Relaxed surfaces of Nb2SiP3 (P-4m2)

Miller indices refer to the conventional cell with roughly a = 3.4 Å, c = 7.8 Å. A slab's termination, or an adsorbate's site, needn't be the most stable one. Unless it was free, the lattice is the bulk crystal's, which may come from another functional.

A (001) slab (4 Nb, 6 P and 2 Si atoms), relaxed in RPBE:
12
Lattice="3.4537 0 0 0 3.4537 0 0 0 28.5878" pbc="T T F"
P 0 1.727 7.442
Nb 1.727 0 8.461
Si 0 0 10.422
P 1.727 1.727 10.418
Nb 0 1.727 12.444
P 1.727 0 13.472
P 0 1.727 15.115
Nb 1.727 0 16.144
Si 0 0 18.165
P 1.727 1.727 18.17
Nb 0 1.727 20.127
P 1.727 0 21.146

A (001) slab with H added as an adsorbate (1 H, 16 Nb, 24 P and 8 Si atoms), relaxed in RPBE with the first 24 atoms held:
49
Lattice="6.9073 0 0 0 6.9073 0 0 0 28.5878" pbc="T T F"
P 0 1.727 6.192
P 3.454 1.727 6.192
P 0 5.181 6.192
P 3.454 5.181 6.192
Nb 1.727 0 7.211
Nb 5.181 0 7.211
Nb 1.727 3.454 7.211
Nb 5.181 3.454 7.211
Si 0 0 9.172
Si 3.454 0 9.172
P 1.727 1.727 9.168
P 5.181 1.727 9.168
Si 0 3.454 9.172
Si 3.454 3.454 9.172
P 1.727 5.181 9.168
P 5.181 5.181 9.168
Nb 0 1.727 11.194
Nb 3.454 1.727 11.194
Nb 0 5.181 11.194
Nb 3.454 5.181 11.194
P 1.727 0 12.222
P 5.181 0 12.222
P 1.727 3.454 12.222
P 5.181 3.454 12.222
P 0.003 1.734 13.871
P 3.45 1.734 13.871
P 0.003 5.181 13.871
P 3.451 5.181 13.871
Nb 1.727 0.003 14.898
Nb 5.181 0.004 14.906
Nb 1.727 3.457 14.904
Nb 5.181 3.456 14.899
Si 0.006 0.004 16.912
Si 3.448 0.004 16.912
P 1.727 1.73 16.936
P 5.181 1.735 16.919
Si 3.458 3.457 16.929
Si 6.903 3.457 16.929
P 1.727 5.185 16.936
P 5.181 5.179 16.918
Nb 3.482 1.704 18.879
Nb 6.879 1.704 18.879
Nb 3.482 5.21 18.878
Nb 6.879 5.21 18.878
P 1.727 3.458 19.85
P 1.727 0.003 19.941
P 5.181 0.003 19.912
P 5.181 3.457 19.956
H 1.727 3.465 21.274
